Relaxed structures: MgTi2C

One point defect at a time was put into MgTi2C: Mg vacancy; Ti vacancy. The perfect cell has 32 atoms. Its lattice was held, and the atoms relaxed.

MgTi2C (P63/mmc), relaxed in PBEsol:
{"group": "P6_3/mmc", "cell": {"a": 3.073, "c": 14.813}, "sites": [["C", "2a", 0, 0, 0], ["Mg", "2c", "1/3", "2/3", 0.25], ["Ti", "4f", "1/3", "2/3", 0.575]]}

A neutral Mg vacancy in MgTi2C (P63/mmc), 32-atom cell, relaxed in r2SCAN:
{"group": "P-6m2", "cell": {"a": 6.185, "c": 14.931}, "sites": [["C", "2h", "1/3", "2/3", 0.2513], ["C", "6n", 0.3322, 0.1661, 0.2492], ["Mg", "1f", "2/3", "1/3", 0.5], ["Mg", "3j", 0.5028, 0.0056, 0], ["Mg", "3k", 0.1666, 0.3332, 0.5], ["Ti", "2g", 0, 0, 0.3244], ["Ti", "2i", "2/3", "1/3", 0.1746], ["Ti", "6n", 0.1697, 0.3394, 0.1755], ["Ti", "6n", 0.5011, 0.0022, 0.3254]]}

A neutral Mg vacancy in MgTi2C (P63/mmc), 32-atom cell, relaxed in PBEsol:
{"group": "P-6m2", "cell": {"a": 6.146, "c": 14.813}, "sites": [["C", "2h", "1/3", "2/3", 0.2512], ["C", "6n", 0.3322, 0.1661, 0.2493], ["Mg", "1f", "2/3", "1/3", 0.5], ["Mg", "3j", 0.5026, 0.0053, 0], ["Mg", "3k", 0.1666, 0.3332, 0.5], ["Ti", "2g", 0, 0, 0.3246], ["Ti", "2i", "2/3", "1/3", 0.1749], ["Ti", "6n", 0.1692, 0.3383, 0.1752], ["Ti", "6n", 0.5009, 0.0018, 0.3253]]}

A neutral Ti vacancy in MgTi2C (P63/mmc), 32-atom cell, relaxed in r2SCAN:
{"group": "P3m1", "cell": {"a": 6.185, "c": 14.931}, "sites": [["C", "1b", "1/3", "2/3", 0.0009], ["C", "1b", "1/3", "2/3", 0.5036], ["C", "3d", 0.3332, 0.1666, 0.0004], ["C", "3d", 0.3447, 0.1724, 0.4955], ["Mg", "1a", 0, 0, 0.2519], ["Mg", "1c", "2/3", "1/3", 0.7511], ["Mg", "3d", 0.0018, 0.5009, 0.2487], ["Mg", "3d", 0.1691, 0.3381, 0.7538], ["Ti", "1a", 0, 0, 0.9252], ["Ti", "1c", "2/3", "1/3", 0.0754], ["Ti", "1c", "2/3", "1/3", 0.4171], ["Ti", "3d", 0.0003, 0.5001, 0.9254], ["Ti", "3d", 0.1625, 0.325, 0.4283], ["Ti", "3d", 0.1665, 0.3331, 0.0756], ["Ti", "3d", 0.507, 0.014, 0.5723]]}

A neutral Ti vacancy in MgTi2C (P63/mmc), 32-atom cell, relaxed in PBEsol:
{"group": "P3m1", "cell": {"a": 6.146, "c": 14.813}, "sites": [["C", "1b", "1/3", "2/3", 0.0005], ["C", "1b", "1/3", "2/3", 0.5033], ["C", "3d", 0.3331, 0.1666, 0.0002], ["C", "3d", 0.3434, 0.1717, 0.4963], ["Mg", "1a", 0, 0, 0.2516], ["Mg", "1c", "2/3", "1/3", 0.7516], ["Mg", "3d", 0.0015, 0.5008, 0.2488], ["Mg", "3d", 0.1689, 0.3378, 0.753], ["Ti", "1a", 0, 0, 0.9249], ["Ti", "1c", "2/3", "1/3", 0.0752], ["Ti", "1c", "2/3", "1/3", 0.4178], ["Ti", "3d", 0.1626, 0.3251, 0.4285], ["Ti", "3d", 0.1665, 0.333, 0.0753], ["Ti", "3d", 0.5001, 0.0001, 0.9252], ["Ti", "3d", 0.5063, 0.0126, 0.5728]]}
